Relaxed structures: F-43m InSb(110) on Fm-3m SrO(100)

4 cells of InSb(110) on 9 of SrO(100), with [1-11] along [011]; the film is strained by +2.5% and −3.4% in the plane and +0.2% along its normal. The learned potential PET-MAD placed the film on the substrate, for up to three pairs of terminations. DFT then relaxed up to 6 Å on each side of the interface, with the rest of the substrate held and the rest of the film rigid, and the same atoms of each slab alone.

The interface (40 In, 63 O, 40 Sb and 63 Sr atoms), relaxed in r2SCAN+rVV10:
206
Lattice="-10.9224 0 0 -3.6408 -10.9224 0 0 0 53.76" pbc="T T F"
Sr -10.923 -7.282 7.133
Sr -7.282 -7.282 7.133
Sr -3.641 -7.282 7.133
Sr -10.923 -3.641 7.133
Sr -7.282 -3.641 7.133
Sr -3.641 -3.641 7.133
Sr -7.282 0 7.133
Sr -3.641 0 7.133
Sr 0 0 7.133
O -12.744 -9.106 7.203
O -9.103 -9.106 7.203
O -5.462 -9.106 7.203
O -9.103 -5.466 7.203
O -5.462 -5.466 7.203
O -1.822 -5.466 7.203
O -9.103 -1.825 7.203
O -5.462 -1.825 7.203
O -1.821 -1.825 7.203
O -10.924 -10.921 9.684
O -7.283 -10.921 9.684
O -3.642 -10.921 9.684
Sr -12.742 -9.1 9.683
Sr -9.102 -9.1 9.683
Sr -5.461 -9.1 9.683
O -10.924 -7.28 9.684
O -7.283 -7.28 9.684
O -3.642 -7.28 9.684
Sr -9.102 -5.46 9.683
Sr -5.461 -5.46 9.683
Sr -1.82 -5.46 9.683
O -10.924 -3.639 9.684
O -7.283 -3.639 9.684
O -3.642 -3.639 9.684
Sr -9.102 -1.819 9.683
Sr -5.461 -1.819 9.683
Sr -1.82 -1.819 9.683
O -12.743 -9.102 12.264
O -9.102 -9.102 12.264
O -5.461 -9.102 12.264
Sr -10.922 -7.282 12.264
Sr -7.282 -7.282 12.264
Sr -3.641 -7.282 12.264
O -9.102 -5.461 12.264
O -5.461 -5.461 12.264
O -1.82 -5.461 12.264
Sr -10.922 -3.641 12.264
Sr -7.282 -3.641 12.264
Sr -3.641 -3.641 12.264
O -9.102 -1.82 12.264
O -5.461 -1.82 12.264
O -1.82 -1.82 12.264
Sr -7.282 0 12.264
Sr -3.641 0 12.264
Sr 0 0 12.264
Sr -12.743 -9.102 14.839
Sr -9.102 -9.102 14.839
Sr -5.461 -9.102 14.839
O -10.922 -7.282 14.839
O -7.282 -7.282 14.839
O -3.641 -7.282 14.839
Sr -9.102 -5.461 14.839
Sr -5.461 -5.461 14.839
Sr -1.82 -5.461 14.839
O -10.922 -3.641 14.839
O -7.282 -3.641 14.839
O -3.641 -3.641 14.839
Sr -9.102 -1.82 14.839
Sr -5.461 -1.82 14.839
Sr -1.82 -1.82 14.839
O -7.282 0 14.839
O -3.641 0 14.839
O 0 0 14.839
O -12.743 -9.102 17.413
O -9.102 -9.102 17.413
O -5.461 -9.102 17.413
Sr -10.922 -7.282 17.413
Sr -7.282 -7.282 17.413
Sr -3.641 -7.282 17.413
O -9.102 -5.461 17.413
O -5.461 -5.461 17.413
O -1.82 -5.461 17.413
Sr -10.922 -3.641 17.413
Sr -7.282 -3.641 17.413
Sr -3.641 -3.641 17.413
O -9.102 -1.82 17.413
O -5.461 -1.82 17.413
O -1.82 -1.82 17.413
Sr -7.282 0 17.413
Sr -3.641 0 17.413
Sr 0 0 17.413
Sr -9.097 -9.109 19.932
O -10.887 -10.876 20.016
O -7.31 -10.881 20.032
Sr -12.748 -9.102 19.965
Sr -5.458 -9.114 20.004
O -10.894 -7.316 19.997
O -7.28 -7.297 20.032
O -3.672 -7.24 20.028
Sr -5.463 -5.477 19.953
Sr -1.827 -5.457 19.987
Sr -9.102 -5.449 19.957
O -7.249 -3.67 20.019
O -3.678 -3.694 20.013
O -10.919 -3.623 19.998
Sr -9.1 -1.813 19.991
Sr -5.454 -1.805 19.988
Sr -1.825 -1.823 19.988
O -10.927 -0.027 19.974
O -12.721 -9.153 22.337
O -9.07 -5.513 22.307
O -5.479 -9.08 22.409
O -1.83 -5.442 22.425
O -1.835 -1.884 22.421
O -5.496 -1.79 22.35
Sr -10.992 -7.18 22.534
O -9.087 -1.804 22.464
Sr -0.001 -0.003 22.529
Sr -7.266 -7.319 22.616
Sr -10.909 -3.636 22.614
Sr -7.341 -3.565 22.587
Sr -3.592 -3.643 22.571
Sr -7.317 -0.015 22.645
Sr -3.578 -7.377 22.698
Sr -3.578 -0.086 22.736
O -5.465 -5.568 23.145
O -9.104 -9.035 23.274
Sb -8.839 -5.515 25.24
In -9.488 -8.407 25.332
In -5.924 -5.316 25.29
Sb -12.392 -8.361 25.453
Sb -5.082 -2.576 25.459
Sb -1.45 -0.132 25.623
In -13.316 -10.868 26.258
In -2.444 -2.63 26.341
Sb -4.987 -6.874 27.68
Sb -8.578 -9.676 27.778
In -9.28 -4.503 27.796
In -13.102 -7.118 27.88
In -5.767 -9.606 27.961
Sb -12.107 -4.45 27.991
Sb -8.502 -1.739 27.997
In -5.707 -1.474 27.964
Sb -12.202 -8.423 30.211
In -9.412 -8.404 30.211
Sb -8.561 -5.692 30.211
In -5.771 -5.673 30.211
Sb -4.92 -2.962 30.211
In -2.13 -2.943 30.211
In -9.412 -0.212 30.211
Sb -1.28 -0.231 30.211
Sb -8.561 -9.788 32.523
In -5.771 -9.769 32.524
Sb -4.92 -7.058 32.523
In -13.052 -7.039 32.524
Sb -12.202 -4.327 32.523
In -9.412 -4.308 32.524
Sb -8.561 -1.597 32.523
In -5.771 -1.577 32.524
Sb -12.202 -8.423 34.836
In -9.412 -8.404 34.836
Sb -8.561 -5.692 34.836
In -5.771 -5.673 34.836
Sb -4.92 -2.962 34.836
In -2.13 -2.943 34.836
In -9.412 -0.212 34.836
Sb -1.28 -0.231 34.836
Sb -8.561 -9.788 37.148
In -5.771 -9.769 37.149
Sb -4.92 -7.058 37.148
In -13.052 -7.039 37.149
Sb -12.202 -4.327 37.148
In -9.412 -4.308 37.149
Sb -8.561 -1.597 37.148
In -5.771 -1.577 37.149
Sb -12.202 -8.423 39.461
In -9.412 -8.404 39.461
Sb -8.561 -5.692 39.461
In -5.771 -5.673 39.461
Sb -4.92 -2.962 39.461
In -2.13 -2.943 39.461
In -9.412 -0.212 39.461
Sb -1.28 -0.231 39.461
Sb -8.561 -9.788 41.773
In -5.771 -9.769 41.774
Sb -4.92 -7.058 41.773
In -13.052 -7.039 41.774
Sb -12.202 -4.327 41.773
In -9.412 -4.308 41.774
Sb -8.561 -1.597 41.773
In -5.771 -1.577 41.774
Sb -12.183 -8.47 44.05
Sb -8.542 -5.739 44.05
Sb -4.901 -3.009 44.05
Sb -1.26 -0.278 44.05
In -9.387 -8.456 44.15
In -5.746 -5.726 44.15
In -2.105 -2.995 44.15
In -9.387 -0.265 44.15
In -6.055 -9.384 45.822
In -2.414 -6.654 45.822
In -9.696 -3.923 45.822
In -6.055 -1.193 45.822
Sb -8.698 -9.641 46.655
Sb -5.057 -6.91 46.655
Sb -1.416 -4.179 46.655
Sb -8.698 -1.449 46.655

The strained slab of F-43m InSb(110) alone (40 In and 40 Sb atoms), relaxed in r2SCAN+rVV10:
80
Lattice="-10.9224 0 0 -3.6408 -10.9224 0 0 0 34.56" pbc="T T F"
Sb -12.355 -8.28 6.6
Sb -8.712 -5.55 6.601
Sb -5.071 -2.818 6.601
Sb -1.432 -0.086 6.599
In -13.346 -10.769 7.438
In -9.706 -8.039 7.439
In -6.063 -5.308 7.438
In -2.422 -2.575 7.439
In -5.749 -9.846 9.108
In -13.031 -7.115 9.108
In -9.391 -4.385 9.108
In -5.749 -1.654 9.108
Sb -8.551 -9.851 9.225
Sb -4.911 -7.121 9.225
Sb -12.193 -4.39 9.226
Sb -8.552 -1.66 9.225
Sb -12.213 -8.435 11.498
In -9.423 -8.416 11.498
Sb -8.573 -5.704 11.498
In -5.782 -5.685 11.498
Sb -4.932 -2.974 11.498
In -2.141 -2.955 11.498
In -9.423 -0.224 11.498
Sb -1.291 -0.243 11.498
Sb -8.573 -9.8 13.811
In -5.782 -9.781 13.811
In -13.064 -7.05 13.811
Sb -4.932 -7.07 13.811
Sb -12.213 -4.339 13.811
In -9.423 -4.32 13.811
Sb -8.573 -1.608 13.811
In -5.782 -1.589 13.811
Sb -12.213 -8.435 16.123
In -9.423 -8.416 16.123
Sb -8.573 -5.704 16.123
In -5.782 -5.685 16.123
Sb -4.932 -2.974 16.123
In -2.141 -2.955 16.123
In -9.423 -0.224 16.123
Sb -1.291 -0.243 16.123
Sb -8.573 -9.8 18.436
In -5.782 -9.781 18.436
In -13.064 -7.05 18.436
Sb -4.932 -7.07 18.436
Sb -12.213 -4.339 18.436
In -9.423 -4.32 18.436
Sb -8.573 -1.608 18.436
In -5.782 -1.589 18.436
Sb -12.213 -8.435 20.748
In -9.423 -8.416 20.748
Sb -8.573 -5.704 20.748
In -5.782 -5.685 20.748
Sb -4.932 -2.974 20.748
In -2.141 -2.955 20.748
In -9.423 -0.224 20.748
Sb -1.291 -0.243 20.748
Sb -8.573 -9.8 23.06
In -5.782 -9.781 23.061
In -13.064 -7.05 23.061
Sb -4.932 -7.07 23.06
Sb -12.213 -4.339 23.06
In -9.423 -4.32 23.061
Sb -8.573 -1.608 23.06
In -5.782 -1.589 23.061
Sb -12.194 -8.482 25.337
Sb -8.553 -5.751 25.337
Sb -4.913 -3.02 25.337
Sb -1.272 -0.29 25.337
In -9.398 -8.468 25.437
In -5.757 -5.737 25.437
In -2.116 -3.007 25.437
In -9.398 -0.276 25.437
In -6.066 -9.396 27.109
In -2.425 -6.666 27.109
In -9.707 -3.935 27.109
In -6.066 -1.204 27.109
Sb -8.709 -9.652 27.942
Sb -5.068 -6.922 27.942
Sb -1.427 -4.191 27.942
Sb -8.709 -1.461 27.942
